Relaxed surfaces of CrTa5S4 (Aem2)

Miller indices refer to the conventional cell with roughly a = 7.3 Å, b = 16.9 Å, c = 5.4 Å. A slab's termination, or an adsorbate's site, needn't be the most stable one. Unless it was free, the lattice is the bulk crystal's, which may come from another functional.

A (010) slab (4 Cr, 16 S and 20 Ta atoms, net moment 4 μB), relaxed in r2SCAN:
40
Lattice="5.5448 0 0 0 7.3906 0 0 0 30.6585" pbc="T T F"
S 3.528 1.128 7.404
S 0.755 6.262 7.404
S 0.683 3.033 8.67
S 3.456 4.357 8.67
Ta 5.536 0.738 8.759
Ta 2.764 6.653 8.759
Ta 2.768 2.035 9.626
Ta 5.541 5.355 9.626
Ta 0.048 2.542 11.023
Ta 2.82 4.848 11.023
Cr 4.14 0.014 11.058
Cr 1.368 7.376 11.058
Ta 2.741 2.03 12.42
Ta 5.513 5.361 12.42
S 0.678 3.077 13.312
S 3.45 4.313 13.312
Ta 5.535 0.781 13.418
Ta 2.762 6.609 13.418
S 3.454 1.272 14.611
S 0.681 6.119 14.611
S 0.681 1.272 16.047
S 3.454 6.119 16.047
Ta 2.762 0.781 17.241
Ta 5.535 6.609 17.241
S 3.45 3.077 17.347
S 0.678 4.313 17.347
Ta 5.513 2.03 18.239
Ta 2.741 5.361 18.239
Cr 1.368 0.014 19.601
Ta 2.82 2.542 19.636
Ta 0.048 4.848 19.636
Cr 4.14 7.376 19.601
Ta 5.541 2.035 21.032
Ta 2.768 5.355 21.032
Ta 2.764 0.738 21.9
Ta 5.536 6.653 21.9
S 3.456 3.033 21.988
S 0.683 4.357 21.988
S 0.755 1.128 23.255
S 3.528 6.262 23.255
